Relaxed structures: F-43m BN(100) on Fd-3m Si(100)

10 cells of BN(100) on 4 of Si(100), with [02-1] along [011]; the film is strained by −4.9% and −4.9% in the plane and +2.1% along its normal. The learned potential PET-MAD placed the film on the substrate, for up to three pairs of terminations. DFT then relaxed up to 6 Å on each side of the interface, with the rest of the substrate held and the rest of the film rigid, and the same atoms of each slab alone.

The interface (80 B, 8 H, 80 N and 68 Si atoms), relaxed in r2SCAN+rVV10:
236
Lattice="7.6806 0 0 0 7.6806 0 0 0 53.76" pbc="T T F"
H 1.923 1.66 7.379
H 5.763 1.66 7.379
H 1.923 5.5 7.379
H 5.763 5.5 7.379
H 1.915 3.691 8.529
H 5.755 3.691 8.529
H 1.915 7.531 8.529
H 5.755 7.531 8.529
Si 1.92 2.223 8.753
Si 5.76 2.223 8.753
Si 1.92 6.063 8.753
Si 5.76 6.063 8.753
Si 3.839 1.895 10.044
Si 7.679 1.895 10.044
Si 3.839 5.736 10.044
Si 7.679 5.736 10.044
Si 0 3.818 11.4
Si 3.841 3.818 11.4
Si 0 7.658 11.4
Si 3.841 7.658 11.4
Si 1.92 0.002 12.756
Si 5.76 0.002 12.756
Si 1.92 3.842 12.756
Si 5.76 3.842 12.756
Si 1.92 1.92 14.111
Si 5.76 1.92 14.111
Si 1.92 5.76 14.111
Si 5.76 5.76 14.111
Si 0 1.92 15.469
Si 3.84 1.92 15.469
Si 0 5.76 15.469
Si 3.84 5.76 15.469
Si 0 0 16.826
Si 3.84 0 16.826
Si 0 3.84 16.826
Si 3.84 3.84 16.826
Si 1.92 0 18.184
Si 5.76 0 18.184
Si 1.92 3.84 18.184
Si 5.76 3.84 18.184
Si 1.92 1.92 19.542
Si 5.76 1.92 19.542
Si 1.92 5.76 19.542
Si 5.76 5.76 19.542
Si 0 1.92 20.9
Si 3.84 1.92 20.9
Si 0 5.76 20.9
Si 3.84 5.76 20.9
Si 0 0 22.258
Si 3.84 0 22.258
Si 0 3.84 22.258
Si 3.84 3.84 22.258
Si 1.92 0 23.615
Si 5.76 0 23.615
Si 1.92 3.84 23.615
Si 5.76 3.84 23.615
Si 1.92 1.92 24.973
Si 5.76 1.92 24.973
Si 1.92 5.76 24.973
Si 5.76 5.76 24.973
Si 7.679 1.976 26.275
Si 3.851 5.701 26.337
Si 3.841 1.954 26.366
Si 7.665 5.75 26.38
Si 0.068 0.098 27.603
Si 3.917 7.647 27.623
Si 7.558 3.785 27.758
Si 3.817 3.851 27.831
Si 5.846 0.147 28.935
Si 2.004 7.579 28.94
Si 1.789 3.734 29.107
Si 5.717 3.9 29.323
Si 1.328 5.743 30.245
Si 6.416 6.052 30.33
Si 2.118 1.722 30.37
Si 5.45 1.815 30.611
N 3.709 1.778 31.265
N 1.019 1.308 31.651
N 7.104 4.188 31.741
N 2.343 5.531 31.687
N 5.543 6.841 31.685
B 5.864 0.474 32.409
B 0.672 0.281 32.591
B 3.63 1.524 32.641
B 1.376 2.479 32.641
B 6.738 3.15 32.624
B 2.008 4.297 32.604
B 5.082 5.814 32.65
B 2.724 6.481 32.672
B 4.515 4.167 32.813
B 7.385 5.038 32.787
N 7.087 0.298 33.39
N 4.762 1.004 33.437
N 1.694 7.231 33.433
N 2.492 1.852 33.544
N 5.519 3.34 33.515
N 3.942 6.398 33.532
N 0.145 2.621 33.554
N 3.241 4.108 33.551
N 0.93 4.89 33.591
N 6.309 5.639 33.611
B 2.094 0.687 34.435
B 7.443 1.449 34.41
B 5.154 2.173 34.411
B 1.286 6.054 34.45
B 6.701 6.829 34.413
B 4.36 7.567 34.412
B 2.885 2.971 34.469
B 0.537 3.74 34.498
B 5.927 4.508 34.519
B 3.58 5.274 34.486
N 0.921 1.048 35.347
N 5.534 7.202 35.344
N 3.226 0.282 35.361
N 6.298 1.809 35.351
N 4.017 2.572 35.373
N 1.705 3.349 35.384
N 7.067 4.113 35.408
N 4.751 4.889 35.391
N 2.443 5.669 35.38
N 0.154 6.445 35.367
B 5.916 0.666 36.292
B 3.612 1.434 36.292
B 1.308 2.202 36.292
B 6.684 2.97 36.292
B 4.38 3.738 36.292
B 2.076 4.506 36.292
B 7.452 5.274 36.292
B 5.148 6.042 36.292
B 2.844 6.811 36.292
B 0.539 7.578 36.292
N 7.068 0.282 37.214
N 4.764 1.05 37.214
N 2.46 1.818 37.214
N 0.155 2.586 37.214
N 5.532 3.354 37.214
N 3.228 4.122 37.214
N 0.924 4.89 37.214
N 6.3 5.658 37.214
N 3.996 6.426 37.214
N 1.692 7.195 37.214
B 2.076 0.666 38.136
B 7.452 1.434 38.136
B 5.148 2.202 38.136
B 2.844 2.97 38.136
B 0.539 3.738 38.136
B 5.916 4.506 38.136
B 3.612 5.274 38.136
B 1.308 6.042 38.136
B 6.684 6.811 38.136
B 4.38 7.578 38.136
N 3.228 0.282 39.057
N 0.924 1.05 39.057
N 6.3 1.818 39.057
N 3.996 2.586 39.057
N 1.692 3.354 39.057
N 7.068 4.122 39.057
N 4.764 4.89 39.057
N 2.46 5.658 39.057
N 0.155 6.426 39.057
N 5.532 7.195 39.057
B 5.916 0.666 39.979
B 3.612 1.434 39.979
B 1.308 2.202 39.979
B 6.684 2.97 39.979
B 4.38 3.738 39.979
B 2.076 4.506 39.979
B 7.452 5.274 39.979
B 5.148 6.042 39.979
B 2.844 6.811 39.979
B 0.539 7.578 39.979
N 7.068 0.282 40.901
N 4.764 1.05 40.901
N 2.46 1.818 40.901
N 0.155 2.586 40.901
N 5.532 3.354 40.901
N 3.228 4.122 40.901
N 0.924 4.89 40.901
N 6.3 5.658 40.901
N 3.996 6.426 40.901
N 1.692 7.195 40.901
B 2.076 0.666 41.823
B 7.452 1.434 41.823
B 5.148 2.202 41.823
B 2.844 2.97 41.823
B 0.539 3.738 41.823
B 5.916 4.506 41.823
B 3.612 5.274 41.823
B 1.308 6.042 41.823
B 6.684 6.811 41.823
B 4.38 7.578 41.823
N 3.227 0.281 42.748
N 0.923 1.049 42.743
N 6.299 1.817 42.748
N 3.995 2.585 42.743
N 1.691 3.354 42.748
N 7.067 4.121 42.743
N 4.763 4.89 42.748
N 2.459 5.657 42.743
N 0.155 6.426 42.748
N 5.531 7.194 42.743
B 5.912 0.652 43.651
B 3.617 1.447 43.651
B 1.303 2.188 43.651
B 6.689 2.983 43.651
B 4.376 3.724 43.651
B 2.081 4.519 43.651
B 7.448 5.26 43.651
B 5.153 6.055 43.651
B 2.84 6.797 43.651
B 0.545 7.591 43.651
N 7.068 0.281 44.593
N 4.763 1.049 44.593
N 2.459 1.817 44.593
N 0.155 2.586 44.593
N 5.531 3.353 44.593
N 3.227 4.122 44.593
N 0.923 4.889 44.593
N 6.3 5.658 44.593
N 3.995 6.425 44.593
N 1.691 7.194 44.593
B 2.306 0.588 45.456
B 7.219 1.512 45.457
B 5.378 2.125 45.456
B 2.611 3.048 45.457
B 0.77 3.661 45.456
B 5.683 4.584 45.457
B 3.842 5.197 45.456
B 1.075 6.12 45.457
B 6.914 6.733 45.456
B 4.147 7.656 45.457
N 3.226 0.282 46.434
N 6.299 1.818 46.434
N 1.69 3.354 46.434
N 4.763 4.89 46.434
N 0.154 6.427 46.434

The strained slab of F-43m BN(100) alone (80 B and 80 N atoms), relaxed in r2SCAN+rVV10:
160
Lattice="7.6806 0 0 0 7.6806 0 0 0 28" pbc="T T F"
N 0.94 1.215 6.637
N 4.01 2.749 6.637
N 7.082 4.285 6.637
N 2.475 5.823 6.636
N 5.547 7.358 6.636
B 0.632 0.294 7.586
B 5.855 0.598 7.587
B 3.702 1.827 7.586
B 1.245 2.136 7.587
B 6.775 3.364 7.587
B 4.318 3.67 7.586
B 2.167 4.903 7.586
B 7.39 5.206 7.586
B 5.242 6.437 7.587
B 2.783 6.744 7.585
N 7.084 0.446 8.466
N 4.778 1.214 8.463
N 2.474 1.981 8.466
N 0.17 2.75 8.466
N 5.546 3.519 8.466
N 3.242 4.287 8.464
N 0.938 5.055 8.466
N 6.316 5.822 8.467
N 4.012 6.591 8.464
N 1.707 7.359 8.464
B 4.384 0.066 9.396
B 2.102 0.825 9.396
B 7.456 1.602 9.397
B 5.175 2.361 9.395
B 2.847 3.138 9.395
B 0.567 3.898 9.396
B 5.92 4.674 9.398
B 3.638 5.435 9.395
B 1.312 6.211 9.396
B 6.711 6.971 9.397
N 3.243 0.445 10.316
N 0.939 1.213 10.312
N 6.315 1.981 10.317
N 4.011 2.749 10.311
N 1.707 3.517 10.317
N 7.084 4.285 10.312
N 4.777 5.054 10.316
N 2.475 5.821 10.312
N 0.17 6.589 10.317
N 5.547 7.357 10.312
B 0.554 0.061 11.235
B 5.931 0.829 11.235
B 3.627 1.597 11.235
B 1.322 2.365 11.235
B 6.699 3.133 11.235
B 4.395 3.901 11.235
B 2.091 4.669 11.235
B 7.467 5.437 11.235
B 5.163 6.205 11.235
B 2.858 6.973 11.235
N 7.083 0.445 12.157
N 4.779 1.213 12.157
N 2.474 1.981 12.157
N 0.17 2.749 12.157
N 5.547 3.517 12.157
N 3.243 4.285 12.157
N 0.938 5.053 12.157
N 6.315 5.821 12.157
N 4.011 6.589 12.157
N 1.707 7.357 12.157
B 4.395 0.061 13.079
B 2.091 0.829 13.079
B 7.467 1.597 13.079
B 5.163 2.365 13.079
B 2.858 3.133 13.079
B 0.554 3.901 13.079
B 5.931 4.669 13.079
B 3.627 5.437 13.079
B 1.322 6.205 13.079
B 6.699 6.973 13.079
N 3.243 0.445 14.001
N 0.938 1.213 14.001
N 6.315 1.981 14.001
N 4.011 2.749 14.001
N 1.707 3.517 14.001
N 7.083 4.285 14.001
N 4.779 5.053 14.001
N 2.474 5.821 14.001
N 0.17 6.589 14.001
N 5.547 7.357 14.001
B 0.554 0.061 14.922
B 5.931 0.829 14.922
B 3.627 1.597 14.922
B 1.322 2.365 14.922
B 6.699 3.133 14.922
B 4.395 3.901 14.922
B 2.091 4.669 14.922
B 7.467 5.437 14.922
B 5.163 6.205 14.922
B 2.858 6.973 14.922
N 7.083 0.445 15.844
N 4.779 1.213 15.844
N 2.474 1.981 15.844
N 0.17 2.749 15.844
N 5.547 3.517 15.844
N 3.243 4.285 15.844
N 0.938 5.053 15.844
N 6.315 5.821 15.844
N 4.011 6.589 15.844
N 1.707 7.357 15.844
B 4.395 0.061 16.766
B 2.091 0.829 16.766
B 7.467 1.597 16.766
B 5.163 2.365 16.766
B 2.858 3.133 16.766
B 0.554 3.901 16.766
B 5.931 4.669 16.766
B 3.627 5.437 16.766
B 1.322 6.205 16.766
B 6.699 6.973 16.766
N 3.242 0.444 17.691
N 0.938 1.212 17.686
N 6.314 1.98 17.691
N 4.01 2.748 17.686
N 1.706 3.516 17.691
N 7.082 4.284 17.686
N 4.778 5.053 17.691
N 2.474 5.82 17.686
N 0.17 6.589 17.691
N 5.546 7.356 17.686
B 0.56 0.074 18.594
B 5.927 0.815 18.594
B 3.632 1.61 18.594
B 1.318 2.351 18.594
B 6.704 3.146 18.594
B 4.391 3.887 18.594
B 2.096 4.682 18.594
B 7.463 5.423 18.594
B 5.168 6.218 18.594
B 2.854 6.959 18.594
N 7.082 0.444 19.536
N 4.778 1.212 19.536
N 2.474 1.98 19.536
N 0.17 2.748 19.536
N 5.546 3.516 19.536
N 3.242 4.285 19.536
N 0.938 5.052 19.536
N 6.315 5.821 19.536
N 4.01 6.588 19.536
N 1.706 7.357 19.536
B 4.162 0.138 20.4
B 2.321 0.751 20.399
B 7.234 1.675 20.4
B 5.393 2.287 20.399
B 2.626 3.211 20.4
B 0.785 3.823 20.399
B 5.698 4.747 20.4
B 3.857 5.359 20.399
B 1.089 6.283 20.4
B 6.929 6.896 20.399
N 3.241 0.445 21.378
N 6.314 1.981 21.378
N 1.705 3.517 21.378
N 4.777 5.053 21.378
N 0.169 6.589 21.378

The interface (80 B, 8 H, 80 N and 68 Si atoms), relaxed in r2SCAN+rVV10:
236
Lattice="7.6806 0 0 0 7.6806 0 0 0 51.84" pbc="T T F"
H 1.923 1.66 6.623
H 5.763 1.66 6.623
H 1.923 5.5 6.623
H 5.763 5.5 6.623
H 1.915 3.691 7.773
H 5.755 3.691 7.773
H 1.915 7.531 7.773
H 5.755 7.531 7.773
Si 1.92 2.223 7.997
Si 5.76 2.223 7.997
Si 1.92 6.063 7.997
Si 5.76 6.063 7.997
Si 3.839 1.895 9.288
Si 7.679 1.895 9.288
Si 3.839 5.736 9.288
Si 7.679 5.736 9.288
Si 0 3.818 10.645
Si 3.841 3.818 10.645
Si 0 7.658 10.645
Si 3.841 7.658 10.645
Si 1.92 0.002 12.001
Si 5.76 0.002 12.001
Si 1.92 3.842 12.001
Si 5.76 3.842 12.001
Si 1.92 1.92 13.355
Si 5.76 1.92 13.355
Si 1.92 5.76 13.355
Si 5.76 5.76 13.355
Si 0 1.92 14.713
Si 3.84 1.92 14.713
Si 0 5.76 14.713
Si 3.84 5.76 14.713
Si 0 0 16.071
Si 3.84 0 16.071
Si 0 3.84 16.071
Si 3.84 3.84 16.071
Si 1.92 0 17.429
Si 5.76 0 17.429
Si 1.92 3.84 17.429
Si 5.76 3.84 17.429
Si 1.92 1.92 18.786
Si 5.76 1.92 18.786
Si 1.92 5.76 18.786
Si 5.76 5.76 18.786
Si 0 1.92 20.144
Si 3.84 1.92 20.144
Si 0 5.76 20.144
Si 3.84 5.76 20.144
Si 0 0 21.502
Si 3.84 0 21.502
Si 0 3.84 21.502
Si 3.84 3.84 21.502
Si 1.92 0 22.86
Si 5.76 0 22.86
Si 1.92 3.84 22.86
Si 5.76 3.84 22.86
Si 1.92 1.92 24.217
Si 5.76 1.92 24.217
Si 1.92 5.76 24.217
Si 5.76 5.76 24.217
Si 3.856 1.918 25.495
Si 7.66 1.932 25.603
Si 3.872 5.761 25.615
Si 7.652 5.781 25.62
Si 3.938 0.085 26.907
Si 3.815 3.74 26.904
Si 7.625 0.031 27.009
Si 7.648 3.839 26.991
Si 1.984 7.65 28.137
Si 1.911 3.673 28.296
Si 5.69 3.84 28.311
Si 5.75 0.175 28.505
Si 2.54 5.708 29.259
Si 4.923 5.78 29.33
Si 2.018 1.705 29.657
Si 6.036 1.647 30.55
B 3.389 2.04 31.149
B 0.844 0.884 31.169
B 6.641 3.504 31.231
B 2.138 5.39 31.159
B 5.194 6.482 31.169
N 7.191 1.001 31.81
N 4.709 1.789 31.779
N 1.763 0.254 32.014
N 0.152 3.383 31.972
N 5.581 4.103 31.971
N 3.178 4.874 32.013
N 0.996 5.631 32.002
N 6.377 6.375 31.981
N 4.15 7.092 31.954
N 2.481 2.578 32.062
B 4.431 0.584 32.824
B 5.14 2.96 32.836
B 6.768 7.53 32.825
B 2.129 1.404 32.911
B 7.519 2.203 32.858
B 2.85 3.727 32.898
B 0.578 4.492 32.876
B 5.981 5.229 32.885
B 3.66 6.001 32.874
B 1.365 6.797 32.88
N 5.605 0.27 33.763
N 3.303 1.01 33.795
N 0.955 1.792 33.811
N 6.324 2.538 33.766
N 4.033 3.327 33.801
N 1.716 4.094 33.839
N 7.119 4.87 33.825
N 4.815 5.617 33.812
N 2.515 6.407 33.823
N 0.205 7.175 33.802
B 0.581 0.64 34.726
B 5.963 1.403 34.711
B 3.665 2.168 34.719
B 1.347 2.943 34.733
B 6.728 3.71 34.714
B 4.429 4.477 34.724
B 2.12 5.249 34.729
B 7.499 6.02 34.725
B 5.199 6.781 34.709
B 2.899 7.55 34.726
N 1.738 0.253 35.643
N 7.114 1.021 35.643
N 4.81 1.789 35.643
N 2.506 2.557 35.643
N 0.202 3.325 35.643
N 5.578 4.093 35.643
N 3.274 4.861 35.643
N 0.97 5.629 35.643
N 6.347 6.397 35.643
N 4.042 7.165 35.643
B 4.426 0.637 36.565
B 2.122 1.405 36.565
B 7.499 2.173 36.565
B 5.194 2.941 36.565
B 2.89 3.709 36.565
B 0.586 4.477 36.565
B 5.962 5.245 36.565
B 3.658 6.013 36.565
B 1.354 6.781 36.565
B 6.731 7.549 36.565
N 5.578 0.253 37.487
N 3.274 1.021 37.487
N 0.97 1.789 37.487
N 6.347 2.557 37.487
N 4.042 3.325 37.487
N 1.738 4.093 37.487
N 7.114 4.861 37.487
N 4.81 5.629 37.487
N 2.506 6.397 37.487
N 0.202 7.165 37.487
B 0.586 0.637 38.409
B 5.962 1.405 38.409
B 3.658 2.173 38.409
B 1.354 2.941 38.409
B 6.731 3.709 38.409
B 4.426 4.477 38.409
B 2.122 5.245 38.409
B 7.499 6.013 38.409
B 5.194 6.781 38.409
B 2.89 7.549 38.409
N 1.738 0.253 39.331
N 7.114 1.021 39.331
N 4.81 1.789 39.331
N 2.506 2.557 39.331
N 0.202 3.325 39.331
N 5.578 4.093 39.331
N 3.274 4.861 39.331
N 0.97 5.629 39.331
N 6.347 6.397 39.331
N 4.042 7.165 39.331
B 4.426 0.637 40.252
B 2.122 1.405 40.252
B 7.499 2.173 40.252
B 5.194 2.941 40.252
B 2.89 3.709 40.252
B 0.586 4.477 40.252
B 5.962 5.245 40.252
B 3.658 6.013 40.252
B 1.354 6.781 40.252
B 6.731 7.549 40.252
N 5.578 0.253 41.174
N 3.274 1.021 41.174
N 0.97 1.789 41.174
N 6.347 2.557 41.174
N 4.042 3.325 41.174
N 1.738 4.093 41.174
N 7.114 4.861 41.174
N 4.81 5.629 41.174
N 2.506 6.397 41.174
N 0.202 7.165 41.174
B 0.587 0.636 42.084
B 5.963 1.405 42.085
B 3.659 2.172 42.084
B 1.355 2.941 42.085
B 6.732 3.709 42.084
B 4.427 4.477 42.085
B 2.123 5.245 42.084
B 7.5 6.013 42.085
B 5.196 6.781 42.084
B 2.891 7.549 42.085
N 1.733 0.254 43.009
N 7.12 1.018 43.009
N 4.805 1.79 43.009
N 2.512 2.554 43.009
N 0.197 3.326 43.009
N 5.584 4.09 43.009
N 3.269 4.862 43.009
N 0.976 5.626 43.009
N 6.341 6.398 43.009
N 4.048 7.162 43.009
B 4.428 0.635 43.933
B 2.123 1.404 43.933
B 7.5 2.171 43.933
B 5.195 2.94 43.933
B 2.891 3.707 43.933
B 0.587 4.477 43.933
B 5.964 5.244 43.933
B 3.659 6.013 43.933
B 1.355 6.78 43.933
B 6.731 7.549 43.933
N 5.57 0.225 44.863
N 3.283 1.046 44.86
N 0.962 1.761 44.863
N 6.355 2.582 44.86
N 4.034 3.297 44.863
N 1.747 4.118 44.86
N 7.106 4.833 44.863
N 4.819 5.654 44.86
N 2.498 6.37 44.863
N 0.211 7.191 44.86
B 5.961 1.405 45.284
B 1.352 2.942 45.284
B 4.425 4.478 45.284
B 7.497 6.014 45.284
B 2.888 7.55 45.284

The strained slab of F-43m BN(100) alone (80 B and 80 N atoms), relaxed in r2SCAN+rVV10:
160
Lattice="7.6806 0 0 0 7.6806 0 0 0 26.88" pbc="T T F"
B 0.599 0.624 6.533
B 3.671 2.161 6.534
B 6.744 3.696 6.534
B 2.135 5.233 6.533
B 5.206 6.77 6.535
N 1.768 0.235 6.984
N 7.11 1.014 6.983
N 4.84 1.77 6.984
N 2.501 2.55 6.983
N 0.233 3.307 6.983
N 5.575 4.086 6.983
N 3.304 4.843 6.984
N 0.966 5.623 6.984
N 6.376 6.379 6.984
N 4.037 7.159 6.984
B 4.439 0.625 7.911
B 2.135 1.393 7.91
B 7.511 2.161 7.909
B 5.207 2.928 7.91
B 2.903 3.697 7.91
B 0.599 4.465 7.91
B 5.975 5.233 7.91
B 3.671 6.001 7.91
B 1.367 6.769 7.91
B 6.743 7.537 7.91
N 5.593 0.246 8.839
N 3.285 1.004 8.839
N 0.984 1.782 8.838
N 6.358 2.539 8.838
N 4.057 3.318 8.838
N 1.749 4.075 8.838
N 7.129 4.855 8.838
N 4.821 5.612 8.838
N 2.521 6.39 8.839
N 0.213 7.148 8.838
B 0.599 0.625 9.758
B 5.975 1.393 9.759
B 3.671 2.161 9.758
B 1.367 2.928 9.759
B 6.743 3.697 9.758
B 4.439 4.465 9.759
B 2.135 5.233 9.758
B 7.511 6.001 9.759
B 5.207 6.769 9.758
B 2.903 7.538 9.759
N 1.751 0.241 10.678
N 7.127 1.009 10.678
N 4.823 1.777 10.678
N 2.519 2.545 10.678
N 0.215 3.313 10.678
N 5.591 4.081 10.678
N 3.287 4.849 10.678
N 0.983 5.617 10.678
N 6.359 6.385 10.678
N 4.055 7.153 10.678
B 4.439 0.625 11.6
B 2.135 1.393 11.6
B 7.511 2.161 11.6
B 5.207 2.929 11.6
B 2.903 3.697 11.6
B 0.599 4.465 11.6
B 5.975 5.233 11.6
B 3.671 6.001 11.6
B 1.367 6.769 11.6
B 6.743 7.537 11.6
N 5.591 0.241 12.522
N 3.287 1.009 12.522
N 0.983 1.777 12.522
N 6.359 2.545 12.522
N 4.055 3.313 12.522
N 1.751 4.081 12.522
N 7.127 4.849 12.522
N 4.823 5.617 12.522
N 2.519 6.385 12.522
N 0.215 7.153 12.522
B 0.599 0.625 13.444
B 5.975 1.393 13.444
B 3.671 2.161 13.444
B 1.367 2.929 13.444
B 6.743 3.697 13.444
B 4.439 4.465 13.444
B 2.135 5.233 13.444
B 7.511 6.001 13.444
B 5.207 6.769 13.444
B 2.903 7.537 13.444
N 1.751 0.241 14.366
N 7.127 1.009 14.366
N 4.823 1.777 14.366
N 2.519 2.545 14.366
N 0.215 3.313 14.366
N 5.591 4.081 14.366
N 3.287 4.849 14.366
N 0.983 5.617 14.366
N 6.359 6.385 14.366
N 4.055 7.153 14.366
B 4.439 0.625 15.287
B 2.135 1.393 15.287
B 7.511 2.161 15.287
B 5.207 2.929 15.287
B 2.903 3.697 15.287
B 0.599 4.465 15.287
B 5.975 5.233 15.287
B 3.671 6.001 15.287
B 1.367 6.769 15.287
B 6.743 7.537 15.287
N 5.591 0.241 16.209
N 3.287 1.009 16.209
N 0.983 1.777 16.209
N 6.359 2.545 16.209
N 4.055 3.313 16.209
N 1.751 4.081 16.209
N 7.127 4.849 16.209
N 4.823 5.617 16.209
N 2.519 6.385 16.209
N 0.215 7.153 16.209
B 0.6 0.625 17.119
B 5.976 1.393 17.12
B 3.672 2.161 17.119
B 1.368 2.929 17.12
B 6.744 3.697 17.119
B 4.44 4.465 17.12
B 2.136 5.233 17.119
B 7.512 6.001 17.12
B 5.208 6.769 17.119
B 2.904 7.537 17.12
N 1.745 0.242 18.044
N 7.133 1.006 18.044
N 4.818 1.778 18.044
N 2.525 2.542 18.044
N 0.209 3.314 18.044
N 5.597 4.078 18.044
N 3.281 4.85 18.044
N 0.989 5.614 18.044
N 6.354 6.386 18.044
N 4.061 7.15 18.044
B 4.44 0.623 18.968
B 2.136 1.392 18.968
B 7.512 2.159 18.968
B 5.208 2.929 18.968
B 2.904 3.696 18.968
B 0.6 4.465 18.968
B 5.976 5.232 18.968
B 3.672 6.001 18.968
B 1.368 6.768 18.968
B 6.744 7.537 18.968
N 5.583 0.213 19.898
N 3.296 1.034 19.895
N 0.974 1.749 19.898
N 6.368 2.57 19.895
N 4.046 3.285 19.898
N 1.76 4.107 19.895
N 7.119 4.822 19.898
N 4.832 5.643 19.895
N 2.51 6.358 19.898
N 0.224 7.179 19.895
B 5.973 1.393 20.319
B 1.365 2.93 20.319
B 4.437 4.466 20.319
B 7.509 6.002 20.319
B 2.901 7.538 20.319
